Relaxed crystal structures

RbPd4As2 (Cmmm), relaxed in r2SCAN:
{"group": "Cmmm", "cell": {"a": 4.125, "b": 17.973, "c": 3.975}, "sites": [["Rb", "2a", 0, 0, 0], ["Pd", "4i", 0, 0.304, 0], ["Pd", "4j", 0, 0.1926, 0.5], ["As", "4j", 0, 0.381, 0.5]]}

Pd2As (Cmc21), relaxed in r2SCAN:
{"group": "Cmc2_1", "cell": {"a": 3.384, "b": 16.879, "c": 6.575}, "sites": [["Pd", "4a", 0, 0.04, 0], ["Pd", "4a", 0, 0.1677, 0.3727], ["Pd", "4a", 0, 0.3233, 0.5218], ["Pd", "4a", 0, 0.4161, 0.159], ["As", "4a", 0, 0.2016, 0.7533], ["As", "4a", 0, 0.4414, 0.7866]]}

Rb2Cd5As4 (Cmcm), relaxed in r2SCAN:
{"group": "Cmcm", "cell": {"a": 12.499, "b": 7.643, "c": 12.567}, "sites": [["Rb", "8e", 0.2075, 0, 0], ["Cd", "4c", 0, 0.009, 0.25], ["Cd", "8f", 0, 0.3481, 0.6056], ["Cd", "8g", 0.1477, 0.3819, 0.25], ["As", "8f", 0, 0.2772, 0.1001], ["As", "8g", 0.1558, 0.7536, 0.25]]}

Rb3As (P63/mmc), relaxed in r2SCAN:
{"group": "P6_3/mmc", "cell": {"a": 6.083, "c": 10.733}, "sites": [["Rb", "2b", 0, 0, 0.25], ["Rb", "4f", "1/3", "2/3", 0.5811], ["As", "2c", "1/3", "2/3", 0.25]]}

RbAs (P212121), relaxed in r2SCAN:
{"group": "P2_12_12_1", "cell": {"a": 6.972, "b": 6.614, "c": 12.131}, "sites": [["Rb", "4a", 0.4033, 0.9211, 0.0336], ["Rb", "4a", 0.1388, 0.6538, 0.3337], ["As", "4a", 0.3245, 0.1598, 0.2799], ["As", "4a", 0.4327, 0.4221, 0.1435]]}

BaPdAs (P-6m2), relaxed in r2SCAN:
{"group": "P-6m2", "cell": {"a": 4.357, "c": 4.783}, "sites": [["Ba", "1a", 0, 0, 0], ["Pd", "1d", "1/3", "2/3", 0.5], ["As", "1f", "2/3", "1/3", 0.5]]}
